Relaxed structures: P63mc CdS(10-10) on I4/mcm KN3(100)

3 cells of CdS(10-10) on 2 of KN3(100), with [0001] along [001]; the film is strained by +2.2% and −2.7% in the plane and +0.5% along its normal. The learned potential PET-MAD placed the film on the substrate, for up to three pairs of terminations. DFT then relaxed up to 6 Å on each side of the interface, with the rest of the substrate held and the rest of the film rigid, and the same atoms of each slab alone.

The interface (36 Cd, 24 K, 72 N and 36 S atoms), relaxed in r2SCAN+rVV10:
168
Lattice="0 6.9073 0 -12.1168 0 0 0 0 51.2" pbc="T T F"
N -7.049 3.446 6.537
N -0.991 3.446 6.537
N -11.129 6.896 6.535
N -5.071 6.896 6.535
N -6.123 3.447 7.246
N -0.065 3.447 7.246
N -12.051 6.902 7.248
N -5.993 6.902 7.248
K -9.091 1.721 7.328
K -3.033 1.721 7.328
K -9.083 5.177 7.33
K -3.025 5.177 7.33
N -6.926 0.001 7.977
N -0.868 0.001 7.977
N -11.245 3.45 7.971
N -5.187 3.45 7.971
N -8.258 3.45 9.482
N -2.199 3.45 9.482
N -9.918 6.902 9.482
N -3.859 6.902 9.482
K -6.058 1.726 10.238
K 0 1.726 10.238
K -6.06 5.18 10.237
K -0.002 5.18 10.237
N -9.098 3.453 10.303
N -3.04 3.453 10.303
N -9.076 6.906 10.302
N -3.017 6.906 10.302
N -8.233 0.002 11.118
N -2.174 0.002 11.118
N -9.94 3.456 11.121
N -3.882 3.456 11.121
N -11.281 0 12.48
N -5.223 0 12.48
N -6.894 3.454 12.48
N -0.836 3.454 12.48
N -6.058 0 13.316
N 0 0 13.316
K -9.088 1.727 13.316
K -3.029 1.727 13.316
N -6.058 3.454 13.316
N 0 3.454 13.316
K -9.088 5.18 13.316
K -3.029 5.18 13.316
N -6.894 0 14.151
N -0.836 0 14.151
N -11.281 3.454 14.151
N -5.223 3.454 14.151
N -9.923 0 15.509
N -3.865 0 15.509
N -8.252 3.454 15.509
N -2.193 3.454 15.509
N -9.088 0 16.345
N -3.029 0 16.345
K -6.058 1.727 16.345
K 0 1.727 16.345
N -9.088 3.454 16.345
N -3.029 3.454 16.345
K -6.058 5.18 16.345
K 0 5.18 16.345
N -8.252 0 17.18
N -2.193 0 17.18
N -9.923 3.454 17.18
N -3.865 3.454 17.18
N -5.178 0.008 18.524
N -6.958 3.445 18.535
N -0.82 3.47 18.544
N -11.281 6.896 18.541
N -6.034 0.019 19.331
N -6.097 3.408 19.337
K -9.107 1.723 19.41
K -3.002 1.734 19.399
N -12.096 3.515 19.363
K -9.095 5.182 19.424
K -3.028 5.173 19.43
N -0.006 6.868 19.362
N -6.887 0.03 20.14
N -5.239 3.372 20.14
N -11.252 3.558 20.183
N -0.846 6.843 20.184
N -2.125 3.541 21.598
N -9.96 6.835 21.584
N -3.874 0.003 21.725
N -8.343 3.286 21.986
K -12.097 1.785 22.108
K -6.098 5.122 22.233
N -3.071 3.447 22.31
N -9.016 6.898 22.295
K -6.032 1.7 22.404
N -3.007 0.325 22.45
K -0.017 5.206 22.56
N -9.133 2.897 22.765
N -8.095 0.065 23.008
N -4.001 3.35 23.002
N -2.125 0.662 23.145
N -9.944 2.517 23.526
S -10.086 5.377 25.103
S -1.878 5.053 25.172
S -5.951 5.249 25.254
Cd -9.891 0.923 25.362
Cd -1.929 0.578 25.536
Cd -5.99 0.615 26.046
S -12.031 1.851 26.406
Cd -3.909 4.364 26.414
Cd -8.097 4.575 26.374
S -3.887 1.807 26.526
Cd -11.97 4.444 26.494
S -7.966 1.991 26.557
Cd -12.014 1.017 28.816
S -3.942 5.324 28.816
S -7.982 5.365 28.82
Cd -8.001 0.988 28.922
Cd -3.922 0.952 28.937
S -12.014 5.37 28.86
S -9.999 1.921 30.09
S -5.96 1.921 30.09
S -1.921 1.921 30.09
Cd -9.998 4.466 30.074
Cd -5.959 4.466 30.074
Cd -1.92 4.466 30.074
S -9.998 5.374 32.446
S -5.959 5.374 32.446
S -1.92 5.374 32.446
Cd -9.999 1.013 32.463
Cd -5.96 1.013 32.463
Cd -1.921 1.013 32.463
S -12.018 1.921 33.701
S -7.979 1.921 33.701
S -3.94 1.921 33.701
Cd -12.018 4.466 33.684
Cd -7.979 4.466 33.684
Cd -3.94 4.466 33.684
Cd -12.018 1.013 36.073
Cd -7.979 1.013 36.073
Cd -3.94 1.013 36.073
S -12.018 5.374 36.056
S -7.979 5.374 36.056
S -3.94 5.374 36.056
S -9.999 1.921 37.311
S -5.96 1.921 37.311
S -1.921 1.921 37.311
Cd -9.998 4.466 37.294
Cd -5.959 4.466 37.294
Cd -1.92 4.466 37.294
Cd -9.999 1.013 39.683
Cd -5.96 1.013 39.683
Cd -1.921 1.013 39.683
S -9.998 5.374 39.666
S -5.959 5.374 39.666
S -1.92 5.374 39.666
Cd -12.018 4.413 40.831
Cd -7.979 4.413 40.831
Cd -3.94 4.413 40.831
S -12.018 1.873 40.953
S -7.979 1.873 40.953
S -3.94 1.873 40.953
S -12.016 5.287 43.235
S -7.978 5.287 43.235
S -3.938 5.287 43.235
Cd -12.019 0.978 43.392
Cd -7.98 0.978 43.392
Cd -3.941 0.978 43.392
Cd -9.995 3.976 43.895
Cd -5.956 3.976 43.895
Cd -1.917 3.976 43.895
S -10 1.702 44.672
S -5.961 1.702 44.672
S -1.922 1.702 44.672

The strained slab of P63mc CdS(10-10) alone (36 Cd and 36 S atoms), relaxed in r2SCAN+rVV10:
72
Lattice="0 6.9073 0 -12.1168 0 0 0 0 33.6" pbc="T T F"
S -9.999 5.163 7.009
S -5.96 5.163 7.006
S -1.922 5.163 7.008
Cd -9.995 0.528 7.787
Cd -5.955 0.53 7.785
Cd -1.917 0.53 7.785
Cd -12.019 4.436 8.286
Cd -7.978 4.435 8.285
Cd -3.941 4.434 8.285
S -12.017 1.838 8.444
S -7.976 1.838 8.444
S -3.938 1.837 8.444
S -12.017 5.328 10.73
S -7.978 5.327 10.729
S -3.939 5.326 10.73
Cd -12.017 0.96 10.847
Cd -7.978 0.96 10.847
Cd -3.939 0.959 10.847
S -9.998 1.921 12.012
S -5.959 1.921 12.012
S -1.92 1.921 12.012
Cd -9.997 4.467 11.995
Cd -5.958 4.467 11.995
Cd -1.919 4.467 11.995
Cd -9.998 1.014 14.385
Cd -5.959 1.014 14.385
Cd -1.92 1.014 14.385
S -9.998 5.374 14.368
S -5.959 5.374 14.368
S -1.92 5.374 14.368
S -12.018 1.921 15.623
S -7.979 1.921 15.623
S -3.94 1.921 15.623
Cd -12.017 4.467 15.606
Cd -7.978 4.467 15.606
Cd -3.939 4.467 15.606
Cd -12.017 1.014 17.995
Cd -7.978 1.014 17.995
Cd -3.939 1.014 17.995
S -12.017 5.374 17.978
S -7.978 5.374 17.978
S -3.939 5.374 17.978
S -9.998 1.921 19.233
S -5.959 1.921 19.233
S -1.92 1.921 19.233
Cd -9.997 4.467 19.216
Cd -5.958 4.467 19.216
Cd -1.919 4.467 19.216
Cd -9.998 1.014 21.605
Cd -5.959 1.014 21.605
Cd -1.92 1.014 21.605
S -9.998 5.374 21.588
S -5.959 5.374 21.588
S -1.92 5.374 21.588
Cd -12.017 4.413 22.753
Cd -7.978 4.413 22.753
Cd -3.939 4.413 22.753
S -12.018 1.873 22.875
S -7.979 1.873 22.875
S -3.94 1.873 22.875
S -12.016 5.288 25.157
S -7.977 5.288 25.157
S -3.938 5.288 25.157
Cd -12.018 0.978 25.314
Cd -7.979 0.978 25.314
Cd -3.94 0.978 25.314
Cd -9.995 3.976 25.817
Cd -5.956 3.976 25.817
Cd -1.917 3.976 25.817
S -9.999 1.702 26.594
S -5.96 1.702 26.594
S -1.921 1.702 26.594
